Relaxed structures from a DFT study of an adlayer of HCOO on Rh(111)

They can include metastable forms and reference structures, such as a clean host or a free molecule. Learned potentials proposed many of the starting structures, and made any amorphous part.

A slab (C6H6O12Rh64), relaxed in rev-vdW-DF2 with the first 32 atoms held:
88
Lattice="10.7803 0 0 -5.3901 9.336 0 0 0 25" pbc="T T F"
Rh 0 1.556 6
Rh 2.695 1.556 6
Rh 5.39 1.556 6
Rh 8.085 1.556 6
Rh -1.347 3.89 6
Rh 1.347 3.89 6
Rh 4.043 3.89 6
Rh 6.738 3.89 6
Rh -2.695 6.224 6
Rh 0 6.224 6
Rh 2.695 6.224 6
Rh 5.39 6.224 6
Rh -4.043 8.558 6
Rh -1.348 8.558 6
Rh 1.348 8.558 6
Rh 4.043 8.558 6
Rh 1.347 0.778 8.2
Rh 4.043 0.778 8.2
Rh 6.738 0.778 8.2
Rh 9.433 0.778 8.2
Rh 0 3.112 8.2
Rh 2.695 3.112 8.2
Rh 5.39 3.112 8.2
Rh 8.085 3.112 8.2
Rh -1.347 5.446 8.2
Rh 1.347 5.446 8.2
Rh 4.043 5.446 8.2
Rh 6.738 5.446 8.2
Rh -2.695 7.78 8.2
Rh 0 7.78 8.2
Rh 2.695 7.78 8.2
Rh 5.39 7.78 8.2
Rh 6.721 6.994 10.35
Rh -0.007 0.019 10.352
Rh 5.388 -0.001 10.406
Rh 8.073 0.009 10.361
Rh 1.342 2.344 10.361
Rh 4.046 2.34 10.361
Rh 6.732 2.338 10.41
Rh 9.427 2.341 10.407
Rh -0.002 4.673 10.412
Rh 2.685 4.674 10.415
Rh 5.381 4.67 10.406
Rh 8.08 4.662 10.362
Rh -1.346 7.001 10.363
Rh 1.343 7.001 10.413
Rh 4.03 7.002 10.361
Rh -2.685 9.334 10.353
Rh 2.684 1.528 12.469
Rh -2.732 6.252 12.466
Rh -4.051 8.559 12.483
Rh 4.07 8.575 12.466
Rh 0.024 1.54 12.566
Rh 8.097 1.536 12.561
Rh 5.357 1.559 12.56
Rh -1.377 3.914 12.561
Rh 1.336 3.875 12.562
Rh 4.032 3.871 12.56
Rh 6.742 3.913 12.565
Rh -0.023 6.241 12.568
Rh 2.703 6.231 12.571
Rh 5.387 6.257 12.562
Rh -1.383 8.554 12.566
Rh 1.37 8.569 12.558
O 8.084 1.327 14.642
O 0.238 1.634 14.644
O 5.162 1.671 14.639
O 1.254 3.675 14.623
O 4.063 3.658 14.633
O -1.589 3.987 14.633
O 6.921 4.033 14.644
O 2.922 6.286 14.631
O -0.176 6.414 14.626
O 5.198 6.424 14.637
O -1.435 8.315 14.642
O 1.519 8.72 14.633
C 7.491 0.355 15.19
C 0.745 2.664 15.182
C 4.613 2.668 15.189
C 8.06 4.006 15.191
C 4.056 6.353 15.182
C -0.797 7.362 15.182
H 7.495 0.346 16.298
H 0.756 2.671 16.289
H 4.6 2.664 16.297
H 8.066 4.015 16.299
H 4.051 6.367 16.289
H -0.797 7.351 16.29

A slab (C6H6O12Rh64), relaxed in rev-vdW-DF2 with the first 32 atoms held:
88
Lattice="10.7803 0 0 -5.3901 9.336 0 0 0 25" pbc="T T F"
Rh 0 1.556 6
Rh 2.695 1.556 6
Rh 5.39 1.556 6
Rh 8.085 1.556 6
Rh -1.347 3.89 6
Rh 1.347 3.89 6
Rh 4.043 3.89 6
Rh 6.738 3.89 6
Rh -2.695 6.224 6
Rh 0 6.224 6
Rh 2.695 6.224 6
Rh 5.39 6.224 6
Rh -4.043 8.558 6
Rh -1.348 8.558 6
Rh 1.348 8.558 6
Rh 4.043 8.558 6
Rh 1.347 0.778 8.2
Rh 4.043 0.778 8.2
Rh 6.738 0.778 8.2
Rh 9.433 0.778 8.2
Rh 0 3.112 8.2
Rh 2.695 3.112 8.2
Rh 5.39 3.112 8.2
Rh 8.085 3.112 8.2
Rh -1.347 5.446 8.2
Rh 1.347 5.446 8.2
Rh 4.043 5.446 8.2
Rh 6.738 5.446 8.2
Rh -2.695 7.78 8.2
Rh 0 7.78 8.2
Rh 2.695 7.78 8.2
Rh 5.39 7.78 8.2
Rh 0.003 0.006 10.347
Rh 2.678 9.334 10.344
Rh 2.701 0.011 10.366
Rh 5.386 0.006 10.41
Rh -1.348 2.339 10.355
Rh 1.347 2.341 10.406
Rh 4.035 2.339 10.408
Rh 6.729 2.338 10.36
Rh -2.694 4.665 10.408
Rh -0.006 4.671 10.411
Rh 2.687 4.684 10.398
Rh 5.384 4.655 10.387
Rh -4.031 6.989 10.367
Rh -1.348 7.012 10.396
Rh 1.324 7.002 10.398
Rh 4.034 6.994 10.35
Rh 8.093 1.529 12.462
Rh 5.386 6.248 12.5
Rh -4.078 8.545 12.483
Rh 4.067 8.563 12.466
Rh -0.016 1.524 12.555
Rh 2.68 1.534 12.562
Rh 5.423 1.573 12.564
Rh -1.351 3.843 12.566
Rh 1.354 3.898 12.559
Rh 4.024 3.922 12.565
Rh 6.728 3.895 12.555
Rh -2.72 6.229 12.562
Rh -0.031 6.227 12.567
Rh 2.704 6.272 12.566
Rh -1.369 8.582 12.56
Rh 1.368 8.575 12.562
O 2.677 1.317 14.639
O -0.244 1.522 14.632
O 5.617 1.742 14.637
O -1.324 3.524 14.639
O 6.654 3.766 14.621
O 1.536 3.932 14.626
O 3.807 3.977 14.632
O -2.551 6.191 14.623
O -0.271 6.199 14.627
O 2.733 6.589 14.644
O 1.579 8.547 14.634
O -1.47 8.758 14.632
C 3.308 0.372 15.19
C -0.786 2.521 15.186
C 6.132 2.763 15.179
C 2.669 3.958 15.18
C -1.413 6.181 15.173
C 2.162 7.575 15.191
H 3.312 0.369 16.298
H -0.807 2.506 16.294
H 6.136 2.771 16.287
H 2.666 3.966 16.287
H -1.415 6.153 16.279
H 2.194 7.6 16.298

A slab (C6H6O12Rh64), relaxed in rev-vdW-DF2 with the first 32 atoms held:
88
Lattice="10.7803 0 0 -5.3901 9.336 0 0 0 25" pbc="T T F"
Rh 0 1.556 6
Rh 2.695 1.556 6
Rh 5.39 1.556 6
Rh 8.085 1.556 6
Rh -1.347 3.89 6
Rh 1.347 3.89 6
Rh 4.043 3.89 6
Rh 6.738 3.89 6
Rh -2.695 6.224 6
Rh 0 6.224 6
Rh 2.695 6.224 6
Rh 5.39 6.224 6
Rh -4.043 8.558 6
Rh -1.348 8.558 6
Rh 1.348 8.558 6
Rh 4.043 8.558 6
Rh 1.347 0.778 8.2
Rh 4.043 0.778 8.2
Rh 6.738 0.778 8.2
Rh 9.433 0.778 8.2
Rh 0 3.112 8.2
Rh 2.695 3.112 8.2
Rh 5.39 3.112 8.2
Rh 8.085 3.112 8.2
Rh -1.347 5.446 8.2
Rh 1.347 5.446 8.2
Rh 4.043 5.446 8.2
Rh 6.738 5.446 8.2
Rh -2.695 7.78 8.2
Rh 0 7.78 8.2
Rh 2.695 7.78 8.2
Rh 5.39 7.78 8.2
Rh -4.046 7.01 10.338
Rh 4.032 7.008 10.35
Rh -0.004 0.016 10.392
Rh 5.388 0.008 10.409
Rh 8.093 0.003 10.398
Rh 1.337 2.337 10.364
Rh 4.039 2.33 10.362
Rh 6.734 2.33 10.409
Rh 9.426 2.335 10.41
Rh -0.004 4.675 10.407
Rh 2.682 4.665 10.387
Rh 5.382 4.658 10.371
Rh 8.084 4.664 10.356
Rh -1.348 7.007 10.361
Rh 1.332 7.014 10.389
Rh -2.7 9.329 10.385
Rh 2.686 1.546 12.474
Rh -2.727 6.237 12.461
Rh 2.702 6.222 12.496
Rh 5.382 6.21 12.464
Rh 8.083 1.545 12.567
Rh 0.017 1.571 12.565
Rh 5.348 1.58 12.569
Rh -1.38 3.917 12.555
Rh 1.345 3.895 12.559
Rh 4.026 3.908 12.557
Rh 6.734 3.922 12.556
Rh -0.007 6.24 12.565
Rh -4.038 8.54 12.561
Rh 4.071 8.524 12.562
Rh -1.362 8.555 12.562
Rh 1.371 8.562 12.559
O 7.997 1.377 14.639
O 0.194 1.729 14.644
O 5.11 1.764 14.646
O 1.268 3.737 14.625
O 4.079 3.793 14.63
O -1.604 4.006 14.63
O 6.91 4.146 14.638
O -0.149 6.409 14.628
O -4.197 8.328 14.634
O -1.347 8.347 14.627
O 4.308 8.323 14.641
O 1.498 8.73 14.627
C 7.442 0.381 15.185
C 0.722 2.745 15.184
C 4.596 2.785 15.188
C 8.049 4.079 15.186
C -0.742 7.382 15.175
C 5.448 8.306 15.189
H 7.442 0.374 16.292
H 0.719 2.759 16.291
H 4.585 2.79 16.296
H 8.055 4.106 16.294
H -0.744 7.381 16.283
H 5.452 8.245 16.295

A slab (C6H6O12Rh64), relaxed in rev-vdW-DF2 with the first 32 atoms held:
88
Lattice="10.7803 0 0 -5.3901 9.336 0 0 0 25" pbc="T T F"
Rh 0 1.556 6
Rh 2.695 1.556 6
Rh 5.39 1.556 6
Rh 8.085 1.556 6
Rh -1.347 3.89 6
Rh 1.347 3.89 6
Rh 4.043 3.89 6
Rh 6.738 3.89 6
Rh -2.695 6.224 6
Rh 0 6.224 6
Rh 2.695 6.224 6
Rh 5.39 6.224 6
Rh -4.043 8.558 6
Rh -1.348 8.558 6
Rh 1.348 8.558 6
Rh 4.043 8.558 6
Rh 1.347 0.778 8.2
Rh 4.043 0.778 8.2
Rh 6.738 0.778 8.2
Rh 9.433 0.778 8.2
Rh 0 3.112 8.2
Rh 2.695 3.112 8.2
Rh 5.39 3.112 8.2
Rh 8.085 3.112 8.2
Rh -1.347 5.446 8.2
Rh 1.347 5.446 8.2
Rh 4.043 5.446 8.2
Rh 6.738 5.446 8.2
Rh -2.695 7.78 8.2
Rh 0 7.78 8.2
Rh 2.695 7.78 8.2
Rh 5.39 7.78 8.2
Rh 8.079 0 10.326
Rh 4.047 6.994 10.35
Rh 0.011 0.004 10.373
Rh 2.676 0.004 10.399
Rh 5.365 0.018 10.382
Rh -1.344 2.341 10.358
Rh 1.344 2.336 10.413
Rh 4.035 2.341 10.408
Rh 6.726 2.348 10.359
Rh -2.694 4.673 10.409
Rh -0.006 4.67 10.405
Rh 2.689 4.662 10.365
Rh 5.387 4.673 10.407
Rh -4.034 6.993 10.398
Rh -1.356 7.019 10.396
Rh 1.324 6.997 10.36
Rh 8.081 1.52 12.465
Rh 2.675 6.269 12.483
Rh 1.363 8.561 12.494
Rh 3.991 8.569 12.477
Rh -0.029 1.538 12.559
Rh 2.692 1.547 12.562
Rh 5.438 1.564 12.565
Rh -1.35 3.85 12.56
Rh 1.358 3.908 12.561
Rh 4.019 3.924 12.562
Rh 6.735 3.888 12.552
Rh -2.677 6.215 12.564
Rh 0.008 6.245 12.563
Rh 5.357 6.244 12.556
Rh -4.086 8.545 12.559
Rh -1.339 8.59 12.56
O 2.769 1.387 14.629
O -0.231 1.58 14.632
O -1.309 3.58 14.634
O 6.673 3.771 14.615
O 1.542 4.007 14.633
O 3.812 4.038 14.632
O -2.451 6.184 14.622
O -0.174 6.266 14.625
O 5.295 6.461 14.625
O -4.291 8.395 14.629
O -1.409 8.804 14.629
O 5.699 1.717 14.652
C 3.373 0.426 15.182
C -0.764 2.583 15.185
C 6.184 2.76 15.184
C 2.677 4.029 15.185
C -1.313 6.219 15.172
C 5.891 7.427 15.179
H 3.374 0.426 16.289
H -0.77 2.579 16.293
H 6.193 2.777 16.292
H 2.677 4.056 16.292
H -1.313 6.206 16.279
H 5.87 7.437 16.287

A slab (C7H7O14Rh64), relaxed in rev-vdW-DF2 with the first 32 atoms held:
92
Lattice="10.7803 0 0 -5.3901 9.336 0 0 0 25" pbc="T T F"
Rh 0 1.556 6
Rh 2.695 1.556 6
Rh 5.39 1.556 6
Rh 8.085 1.556 6
Rh -1.347 3.89 6
Rh 1.347 3.89 6
Rh 4.043 3.89 6
Rh 6.738 3.89 6
Rh -2.695 6.224 6
Rh 0 6.224 6
Rh 2.695 6.224 6
Rh 5.39 6.224 6
Rh -4.043 8.558 6
Rh -1.348 8.558 6
Rh 1.348 8.558 6
Rh 4.043 8.558 6
Rh 1.347 0.778 8.2
Rh 4.043 0.778 8.2
Rh 6.738 0.778 8.2
Rh 9.433 0.778 8.2
Rh 0 3.112 8.2
Rh 2.695 3.112 8.2
Rh 5.39 3.112 8.2
Rh 8.085 3.112 8.2
Rh -1.347 5.446 8.2
Rh 1.347 5.446 8.2
Rh 4.043 5.446 8.2
Rh 6.738 5.446 8.2
Rh -2.695 7.78 8.2
Rh 0 7.78 8.2
Rh 2.695 7.78 8.2
Rh 5.39 7.78 8.2
Rh 2.684 9.331 10.334
Rh 0.007 0 10.363
Rh 2.681 0.001 10.395
Rh 5.378 0.009 10.403
Rh -1.345 2.339 10.352
Rh 1.347 2.338 10.406
Rh 4.034 2.341 10.403
Rh 6.725 2.344 10.355
Rh -2.695 4.669 10.403
Rh -0.002 4.671 10.404
Rh 2.688 4.685 10.396
Rh 5.384 4.67 10.404
Rh -4.036 6.99 10.393
Rh -1.352 7.016 10.394
Rh 1.326 7.004 10.39
Rh 4.042 6.99 10.364
Rh 8.088 1.536 12.454
Rh 6.738 3.882 12.549
Rh 5.378 6.234 12.549
Rh 4.027 8.584 12.453
Rh -0.025 1.54 12.554
Rh 2.689 1.538 12.556
Rh 5.424 1.576 12.555
Rh -1.347 3.846 12.558
Rh 1.356 3.893 12.555
Rh 4.02 3.913 12.558
Rh -2.682 6.209 12.552
Rh -0.02 6.227 12.555
Rh 2.681 6.273 12.562
Rh -4.083 8.544 12.553
Rh -1.355 8.583 12.557
Rh 1.361 8.583 12.551
O 2.747 1.353 14.622
O -0.265 1.549 14.625
O 5.623 1.741 14.63
O -1.317 3.562 14.634
O 6.685 3.749 14.612
O 1.535 3.917 14.621
O 3.807 3.966 14.619
O -2.489 6.161 14.615
O -0.217 6.208 14.619
O 5.411 6.382 14.61
O 2.629 6.562 14.635
O -4.307 8.39 14.626
O 1.572 8.573 14.625
O -1.433 8.77 14.623
C 3.351 0.393 15.175
C -0.791 2.555 15.181
C 6.146 2.757 15.172
C 2.672 3.947 15.171
C -1.355 6.174 15.168
C 5.95 7.374 15.169
C 2.094 7.566 15.182
H 3.35 0.393 16.282
H -0.806 2.541 16.289
H 6.144 2.769 16.28
H 2.673 3.958 16.278
H -1.356 6.151 16.275
H 5.948 7.366 16.277
H 2.102 7.577 16.29

A slab (C7H7O14Rh64), relaxed in rev-vdW-DF2 with the first 32 atoms held:
92
Lattice="10.7803 0 0 -5.3901 9.336 0 0 0 25" pbc="T T F"
Rh 0 1.556 6
Rh 2.695 1.556 6
Rh 5.39 1.556 6
Rh 8.085 1.556 6
Rh -1.347 3.89 6
Rh 1.347 3.89 6
Rh 4.043 3.89 6
Rh 6.738 3.89 6
Rh -2.695 6.224 6
Rh 0 6.224 6
Rh 2.695 6.224 6
Rh 5.39 6.224 6
Rh -4.043 8.558 6
Rh -1.348 8.558 6
Rh 1.348 8.558 6
Rh 4.043 8.558 6
Rh 1.347 0.778 8.2
Rh 4.043 0.778 8.2
Rh 6.738 0.778 8.2
Rh 9.433 0.778 8.2
Rh 0 3.112 8.2
Rh 2.695 3.112 8.2
Rh 5.39 3.112 8.2
Rh 8.085 3.112 8.2
Rh -1.347 5.446 8.2
Rh 1.347 5.446 8.2
Rh 4.043 5.446 8.2
Rh 6.738 5.446 8.2
Rh -2.695 7.78 8.2
Rh 0 7.78 8.2
Rh 2.695 7.78 8.2
Rh 5.39 7.78 8.2
Rh 0 0.001 10.404
Rh 2.684 0.016 10.397
Rh 8.082 0.004 10.399
Rh -1.346 2.331 10.355
Rh 1.351 2.342 10.401
Rh 4.053 2.332 10.395
Rh 6.735 2.328 10.401
Rh -0.004 4.676 10.353
Rh 2.694 4.661 10.371
Rh 5.384 4.666 10.401
Rh 8.073 4.672 10.354
Rh -1.365 7.009 10.4
Rh 1.331 7.017 10.372
Rh 4.038 7.004 10.357
Rh 6.73 7.005 10.401
Rh -0.017 9.333 10.392
Rh -0.001 1.571 12.548
Rh -1.351 3.896 12.454
Rh 6.738 3.889 12.543
Rh -0.001 6.231 12.549
Rh 2.677 6.23 12.466
Rh 1.347 8.555 12.549
Rh 5.415 1.542 12.557
Rh 2.694 1.593 12.556
Rh 8.122 1.573 12.557
Rh 1.31 3.926 12.562
Rh 4.027 3.899 12.552
Rh -2.701 6.182 12.558
Rh 5.351 6.225 12.554
Rh -1.376 8.55 12.554
Rh 4.038 8.538 12.555
Rh -4.037 8.562 12.556
O 5.566 1.366 14.615
O -0.127 1.617 14.615
O 8.384 1.69 14.633
O 2.775 1.816 14.617
O 3.923 3.78 14.614
O 6.809 3.986 14.607
O -2.752 5.902 14.641
O 0.075 6.149 14.624
O 5.135 6.333 14.627
O 4.031 8.316 14.63
O -1.591 8.509 14.614
O -3.861 8.571 14.622
O 1.269 8.707 14.608
O 1.131 4.141 14.65
C 6.117 0.368 15.161
C 9.524 1.639 15.175
C 3.356 2.795 15.165
C 7.399 4.943 15.175
C 0.605 5.156 15.19
C 4.581 7.323 15.181
C -2.723 8.54 15.17
H 6.127 0.369 16.268
H 9.534 1.63 16.283
H 3.364 2.793 16.272
H 7.378 4.933 16.283
H 0.609 5.175 16.299
H 4.561 7.311 16.289
H -2.719 8.536 16.277

A slab (C7H7O14Rh64), relaxed in rev-vdW-DF2 with the first 32 atoms held:
92
Lattice="10.7803 0 0 -5.3901 9.336 0 0 0 25" pbc="T T F"
Rh 0 1.556 6
Rh 2.695 1.556 6
Rh 5.39 1.556 6
Rh 8.085 1.556 6
Rh -1.347 3.89 6
Rh 1.347 3.89 6
Rh 4.043 3.89 6
Rh 6.738 3.89 6
Rh -2.695 6.224 6
Rh 0 6.224 6
Rh 2.695 6.224 6
Rh 5.39 6.224 6
Rh -4.043 8.558 6
Rh -1.348 8.558 6
Rh 1.348 8.558 6
Rh 4.043 8.558 6
Rh 1.347 0.778 8.2
Rh 4.043 0.778 8.2
Rh 6.738 0.778 8.2
Rh 9.433 0.778 8.2
Rh 0 3.112 8.2
Rh 2.695 3.112 8.2
Rh 5.39 3.112 8.2
Rh 8.085 3.112 8.2
Rh -1.347 5.446 8.2
Rh 1.347 5.446 8.2
Rh 4.043 5.446 8.2
Rh 6.738 5.446 8.2
Rh -2.695 7.78 8.2
Rh 0 7.78 8.2
Rh 2.695 7.78 8.2
Rh 5.39 7.78 8.2
Rh 0.002 0.006 10.38
Rh 2.684 0.003 10.39
Rh 5.385 0.007 10.402
Rh -1.345 2.334 10.355
Rh 1.352 2.339 10.401
Rh 4.039 2.337 10.401
Rh 6.735 2.333 10.355
Rh -2.695 4.668 10.396
Rh -0.004 4.671 10.403
Rh 2.687 4.683 10.389
Rh 5.382 4.663 10.376
Rh -4.039 6.997 10.374
Rh -1.353 7.014 10.389
Rh 1.322 7.002 10.391
Rh 4.029 7.003 10.371
Rh 2.693 9.325 10.375
Rh 8.088 1.546 12.467
Rh -0.011 1.565 12.546
Rh 6.726 3.893 12.543
Rh -2.713 6.213 12.544
Rh 5.383 6.211 12.48
Rh -4.062 8.537 12.547
Rh -1.355 8.583 12.55
Rh 4.059 8.562 12.545
Rh 2.699 1.543 12.554
Rh 5.43 1.577 12.556
Rh -1.357 3.854 12.55
Rh 1.36 3.898 12.551
Rh 4.026 3.919 12.558
Rh -0.039 6.221 12.558
Rh 2.682 6.262 12.557
Rh 1.353 8.572 12.55
O 2.786 1.367 14.625
O -0.114 1.69 14.623
O 5.657 1.75 14.633
O -1.361 3.581 14.628
O 6.644 3.797 14.61
O 1.55 3.92 14.617
O 3.821 4.006 14.627
O -2.572 6.175 14.6
O -0.298 6.185 14.618
O 2.528 6.487 14.623
O -4.253 8.393 14.617
O 1.446 8.486 14.611
O 4.266 8.524 14.628
O -1.416 8.77 14.61
C 3.39 0.401 15.17
C -0.725 2.642 15.18
C 6.146 2.784 15.172
C 2.682 3.968 15.173
C -1.441 6.175 15.158
C 1.972 7.483 15.167
C 5.399 8.448 15.177
H 3.408 0.402 16.277
H -0.718 2.644 16.288
H 6.15 2.796 16.28
H 2.677 3.978 16.28
H -1.452 6.16 16.265
H 1.952 7.481 16.274
H 5.404 8.41 16.285

A slab (C7H7O14Rh64), relaxed in rev-vdW-DF2 with the first 32 atoms held:
92
Lattice="10.7803 0 0 -5.3901 9.336 0 0 0 25" pbc="T T F"
Rh 0 1.556 6
Rh 2.695 1.556 6
Rh 5.39 1.556 6
Rh 8.085 1.556 6
Rh -1.347 3.89 6
Rh 1.347 3.89 6
Rh 4.043 3.89 6
Rh 6.738 3.89 6
Rh -2.695 6.224 6
Rh 0 6.224 6
Rh 2.695 6.224 6
Rh 5.39 6.224 6
Rh -4.043 8.558 6
Rh -1.348 8.558 6
Rh 1.348 8.558 6
Rh 4.043 8.558 6
Rh 1.347 0.778 8.2
Rh 4.043 0.778 8.2
Rh 6.738 0.778 8.2
Rh 9.433 0.778 8.2
Rh 0 3.112 8.2
Rh 2.695 3.112 8.2
Rh 5.39 3.112 8.2
Rh 8.085 3.112 8.2
Rh -1.347 5.446 8.2
Rh 1.347 5.446 8.2
Rh 4.043 5.446 8.2
Rh 6.738 5.446 8.2
Rh -2.695 7.78 8.2
Rh 0 7.78 8.2
Rh 2.695 7.78 8.2
Rh 5.39 7.78 8.2
Rh 1.344 7.011 10.349
Rh 4.048 7 10.339
Rh -0.003 0.007 10.353
Rh 5.372 0.003 10.409
Rh 8.068 0.02 10.372
Rh 1.339 2.333 10.399
Rh 4.031 2.345 10.395
Rh 6.714 2.331 10.395
Rh 9.424 2.342 10.397
Rh -0.004 4.679 10.389
Rh 2.689 4.655 10.366
Rh 5.4 4.663 10.391
Rh 8.084 4.667 10.409
Rh -1.349 7 10.391
Rh 6.736 6.996 10.401
Rh -2.701 9.334 10.399
Rh -0.017 1.531 12.546
Rh 1.352 3.896 12.55
Rh -2.704 6.223 12.549
Rh 2.701 6.24 12.451
Rh 5.362 6.239 12.549
Rh -4.095 8.561 12.547
Rh 1.37 8.56 12.543
Rh 4.012 8.552 12.467
Rh 5.355 1.548 12.563
Rh 2.692 1.56 12.552
Rh 8.071 1.557 12.553
Rh -1.317 3.908 12.554
Rh 4.032 3.929 12.554
Rh 6.751 3.883 12.559
Rh 0.048 6.251 12.56
Rh -1.371 8.532 12.567
O -0.066 1.297 14.617
O 5.114 1.511 14.629
O 2.844 1.59 14.616
O 7.956 1.718 14.608
O 6.87 3.719 14.618
O 1.207 3.854 14.609
O -1.064 3.956 14.616
O 4.034 4.194 14.627
O 5.111 6.195 14.621
O -2.672 6.337 14.606
O -1.566 8.322 14.647
O 1.527 8.392 14.615
O -4.352 8.655 14.617
O 0.39 6.427 14.651
C 0.471 0.3 15.172
C 3.975 1.555 15.174
C 7.42 2.716 15.161
C 0.073 3.891 15.162
C 4.572 5.196 15.175
C -2.155 7.334 15.176
C 1.006 7.394 15.182
H 0.427 0.275 16.278
H 3.969 1.561 16.281
H 7.431 2.716 16.268
H 0.074 3.867 16.269
H 4.552 5.211 16.283
H -2.21 7.338 16.282
H 1.105 7.361 16.287

A slab (C8H8O16Rh64), relaxed in rev-vdW-DF2 with the first 32 atoms held:
96
Lattice="10.7803 0 0 -5.3901 9.336 0 0 0 25" pbc="T T F"
Rh 0 1.556 6
Rh 2.695 1.556 6
Rh 5.39 1.556 6
Rh 8.085 1.556 6
Rh -1.347 3.89 6
Rh 1.347 3.89 6
Rh 4.043 3.89 6
Rh 6.738 3.89 6
Rh -2.695 6.224 6
Rh 0 6.224 6
Rh 2.695 6.224 6
Rh 5.39 6.224 6
Rh -4.043 8.558 6
Rh -1.348 8.558 6
Rh 1.348 8.558 6
Rh 4.043 8.558 6
Rh 1.347 0.778 8.2
Rh 4.043 0.778 8.2
Rh 6.738 0.778 8.2
Rh 9.433 0.778 8.2
Rh 0 3.112 8.2
Rh 2.695 3.112 8.2
Rh 5.39 3.112 8.2
Rh 8.085 3.112 8.2
Rh -1.347 5.446 8.2
Rh 1.347 5.446 8.2
Rh 4.043 5.446 8.2
Rh 6.738 5.446 8.2
Rh -2.695 7.78 8.2
Rh 0 7.78 8.2
Rh 2.695 7.78 8.2
Rh 5.39 7.78 8.2
Rh 2.694 0.003 10.393
Rh 8.08 0.012 10.382
Rh -1.348 2.337 10.393
Rh 1.344 2.333 10.393
Rh 4.038 2.346 10.382
Rh 6.725 2.332 10.382
Rh -0.005 4.68 10.382
Rh 2.683 4.666 10.382
Rh 5.389 4.671 10.393
Rh 8.082 4.667 10.393
Rh -4.047 7.014 10.382
Rh -1.36 7 10.382
Rh 1.347 7.005 10.393
Rh 4.039 7.001 10.393
Rh -0.003 9.335 10.393
Rh 5.378 9.334 10.382
Rh 0.003 1.537 12.539
Rh 2.713 1.563 12.539
Rh 5.369 1.552 12.542
Rh 8.078 1.577 12.542
Rh -1.329 3.897 12.539
Rh 1.326 3.885 12.542
Rh 4.036 3.911 12.542
Rh 6.741 3.871 12.539
Rh -2.717 6.22 12.542
Rh -0.007 6.245 12.542
Rh 2.698 6.205 12.539
Rh 5.408 6.231 12.539
Rh -1.344 8.539 12.539
Rh -4.049 8.579 12.542
Rh 1.366 8.565 12.539
Rh 4.021 8.554 12.542
O 0.073 1.361 14.604
O 5.168 1.533 14.605
O 2.902 1.593 14.604
O 7.995 1.762 14.605
O 6.811 3.695 14.604
O -1.141 3.927 14.604
O 1.126 3.867 14.605
O 3.953 4.096 14.605
O 2.768 6.029 14.604
O -2.917 6.201 14.605
O 5.597 6.261 14.603
O -0.089 6.43 14.604
O -1.274 8.362 14.603
O 3.821 8.535 14.605
O 1.555 8.595 14.604
O -4.132 8.764 14.605
C 0.667 0.396 15.157
C 4.035 1.561 15.157
C 7.405 2.73 15.157
C -0.008 3.895 15.157
C 3.362 5.064 15.157
C 6.729 6.229 15.157
C -0.68 7.398 15.156
C 2.687 8.563 15.157
H 0.671 0.399 16.264
H 4.034 1.557 16.264
H 7.409 2.733 16.264
H -0.009 3.891 16.264
H 3.366 5.067 16.265
H 6.729 6.224 16.264
H -0.676 7.401 16.264
H 2.686 8.559 16.264

A slab (C8H8O16Rh64), relaxed in rev-vdW-DF2 with the first 32 atoms held:
96
Lattice="10.7803 0 0 -5.3901 9.336 0 0 0 25" pbc="T T F"
Rh 0 1.556 6
Rh 2.695 1.556 6
Rh 5.39 1.556 6
Rh 8.085 1.556 6
Rh -1.347 3.89 6
Rh 1.347 3.89 6
Rh 4.043 3.89 6
Rh 6.738 3.89 6
Rh -2.695 6.224 6
Rh 0 6.224 6
Rh 2.695 6.224 6
Rh 5.39 6.224 6
Rh -4.043 8.558 6
Rh -1.348 8.558 6
Rh 1.348 8.558 6
Rh 4.043 8.558 6
Rh 1.347 0.778 8.2
Rh 4.043 0.778 8.2
Rh 6.738 0.778 8.2
Rh 9.433 0.778 8.2
Rh 0 3.112 8.2
Rh 2.695 3.112 8.2
Rh 5.39 3.112 8.2
Rh 8.085 3.112 8.2
Rh -1.347 5.446 8.2
Rh 1.347 5.446 8.2
Rh 4.043 5.446 8.2
Rh 6.738 5.446 8.2
Rh -2.695 7.78 8.2
Rh 0 7.78 8.2
Rh 2.695 7.78 8.2
Rh 5.39 7.78 8.2
Rh 2.699 0.005 10.39
Rh 5.389 0.01 10.393
Rh 8.087 -0.001 10.381
Rh 1.346 2.333 10.388
Rh 6.739 2.341 10.397
Rh 9.434 2.329 10.396
Rh 4.044 2.356 10.379
Rh -0.009 4.68 10.382
Rh 2.671 4.67 10.381
Rh 5.387 4.675 10.393
Rh 8.087 4.662 10.386
Rh -4.044 7.004 10.39
Rh -1.364 7.004 10.386
Rh 1.335 7.013 10.397
Rh 4.025 6.996 10.377
Rh 5.385 9.33 10.377
Rh 0.012 1.521 12.536
Rh 2.725 1.57 12.533
Rh 5.376 1.584 12.538
Rh 8.083 1.553 12.542
Rh -1.34 3.867 12.537
Rh 1.313 3.88 12.535
Rh 4.024 3.928 12.54
Rh 6.733 3.896 12.543
Rh -2.715 6.205 12.549
Rh -0.016 6.245 12.544
Rh 2.665 6.219 12.543
Rh 5.382 6.246 12.535
Rh -1.341 8.545 12.543
Rh 4.047 8.54 12.536
Rh -4.018 8.568 12.543
Rh 1.362 8.581 12.549
O 0.154 1.337 14.598
O 8.014 1.419 14.594
O 2.937 1.628 14.597
O 5.2 1.662 14.598
O -1.179 3.799 14.597
O 1.085 3.835 14.597
O 6.787 4.042 14.595
O 3.868 4.122 14.601
O -2.837 6.002 14.612
O 2.614 6.014 14.61
O -0.099 6.426 14.605
O 5.313 6.444 14.608
O -1.27 8.369 14.606
O 4.1 8.353 14.61
O -3.981 8.782 14.61
O 1.471 8.794 14.611
C 0.846 0.441 15.15
C 7.434 0.448 15.151
C 4.069 1.649 15.152
C -0.048 3.81 15.152
C 3.178 5.022 15.151
C 7.368 5.013 15.152
C -0.682 7.399 15.158
C 4.708 7.399 15.162
H 0.935 0.508 16.253
H 7.427 0.464 16.258
H 4.07 1.657 16.259
H -0.049 3.793 16.259
H 3.094 4.959 16.255
H 7.371 4.999 16.259
H -0.678 7.401 16.265
H 4.711 7.4 16.271
